Relaxed structures: bilayer TaOsSe4

The layers stand free in vacuum.

One layer alone (2 Os, 8 Se and 2 Ta atoms), relaxed in r2SCAN+rVV10:
12
Lattice="3.5081 0 0 0 11.6847 0 0 0 25.92" pbc="T T F"
Se 0 3.76 14.293
Se 0 9.411 14.337
Se 1.754 0.768 14.677
Se 1.754 6.645 14.782
Os 1.754 8.877 16.023
Ta 1.754 3.154 16.051
Ta 0 11.153 16.133
Os 0 5.43 16.161
Se 0 7.662 17.402
Se 0 1.854 17.508
Se 1.754 4.896 17.847
Se 1.754 10.547 17.892
